Crystal record: Rb2SF4Br2 (I4/mmm)

Rb2SF4Br2 was modelled from Rb2SeF4Br2 (I4/mmm; itself a constructed crystal) by replacing Se by S.

Our DFT code relaxed the cell in r2SCAN, with our DFT code's soft PAW datasets, plane waves to 500 eV, Gaussian smearing of 0.02 eV. That geometry also served for the hybrid HSE06 (VASP). A copy was also relaxed with PBEsol (our DFT code).

Computing times, on virtual CPUs of a shared AMD EPYC server
Method | k-points | One run
r2SCAN (our DFT code) | 5×5×5 | 25 s on 1 CPU
PBEsol (our DFT code) | 5×5×5 | 19 s on 1 CPU
MS2 (VASP) | 5×5×5 | not given
SCAN0 (VASP) | 3×3×3 | not given
HSE06 (VASP) | 3×3×3 | not given
One run is the wall time to compute the 9-atom cell from scratch, at fixed geometry with those k-points, plus any analysis of its bands, orbitals and charges, which differs between methods.

The formation energy's elemental references include the Br2 molecule and the S8 molecule.

The crystal is tetragonal (I4/mmm). Its primitive cell in fractional coordinates:
a, b, c = 6.699, 6.699, 6.699 Å; α, β, γ = 115.98°, 115.98°, 97.11°
F 0 0.2568 0.2568
F 0 0.7432 0.7432
F 0.2568 0 0.2568
F 0.7432 0 0.7432
S 0 0 0
Br 0.2913 0.2913 0
Br 0.7087 0.7087 0
Rb 0.75 0.25 0.5
Rb 0.25 0.75 0.5

Band gap (eV): r2SCAN gives 1.49, HSE06 gives 1.97, PBEsol gives 1.39
Formation energy (eV/atom): r2SCAN gives −1.832, PBEsol gives −1.767
Volume per atom (Å³): r2SCAN gives 24.85, PBEsol gives 24.49
Mean static permittivity: PBEsol gives 14.9
Bulk modulus (GPa): PBEsol gives 15

In r2SCAN the gap is direct; the valence edge is mainly Br p and F p; the conduction edge is mainly S p and Br p. SCAN0 typically makes a semiconductor's gap 0.7 eV too wide. The hybrid SCAN0 in the program VASP disagrees on the band gap, giving 2.74 eV. Local-orbital LDA in the program CP2K disagrees on the volume per atom, giving 22.63 Å³.

At 0 K, r2SCAN finds no imaginary vibration at the zone centre, though vdW-DF3-opt2 in the program Quantum ESPRESSO finds it unstable, with imaginary vibration at the zone centre (down to 33i cm⁻¹).